Relaxed structures: Zr4C3P

One point defect at a time was put into Zr4C3P: Zr vacancy (3-fold site); N interstitial. The perfect cell has 32 atoms. Its lattice was held, and the atoms relaxed.

A neutral N interstitial in Zr4C3P (R-3m), 32-atom cell, relaxed in r2SCAN:
{"group": "R3m", "cell": {"a": 6.817, "c": 34.272}, "sites": [["C", "3a", 0, 0, 0.2434], ["C", "3a", 0, 0, 0.5033], ["C", "3a", 0, 0, 0.7583], ["C", "9b", 0.0008, 0.5004, 0.25], ["C", "9b", 0.001, 0.5005, 0.5033], ["C", "9b", 0.1668, 0.3335, 0.0911], ["N", "3a", 0, 0, 0.2834], ["P", "3a", 0, 0, 0.005], ["P", "9b", 0.1698, 0.3396, 0.3388], ["Zr", "3a", 0, 0, 0.132], ["Zr", "3a", 0, 0, 0.389], ["Zr", "3a", 0, 0, 0.6193], ["Zr", "3a", 0, 0, 0.8744], ["Zr", "9b", 0.0013, 0.5006, 0.3894], ["Zr", "9b", 0.0132, 0.5066, 0.6195], ["Zr", "9b", 0.167, 0.334, 0.4653], ["Zr", "9b", 0.1685, 0.337, 0.2078]]}

A neutral N interstitial in Zr4C3P (R-3m), 32-atom cell, relaxed in PBEsol:
{"group": "R3m", "cell": {"a": 6.747, "c": 34.008}, "sites": [["C", "3a", 0, 0, 0.2441], ["C", "3a", 0, 0, 0.5033], ["C", "3a", 0, 0, 0.7585], ["C", "9b", 0.0004, 0.5002, 0.5033], ["C", "9b", 0.0006, 0.5003, 0.2495], ["C", "9b", 0.1668, 0.3336, 0.0913], ["N", "3a", 0, 0, 0.2842], ["P", "3a", 0, 0, 0.0053], ["P", "9b", 0.1694, 0.3387, 0.3385], ["Zr", "3a", 0, 0, 0.1321], ["Zr", "3a", 0, 0, 0.3893], ["Zr", "3a", 0, 0, 0.619], ["Zr", "3a", 0, 0, 0.8743], ["Zr", "9b", 0.0012, 0.5006, 0.3896], ["Zr", "9b", 0.0158, 0.5079, 0.6193], ["Zr", "9b", 0.1669, 0.3339, 0.4654], ["Zr", "9b", 0.1688, 0.3375, 0.2079]]}
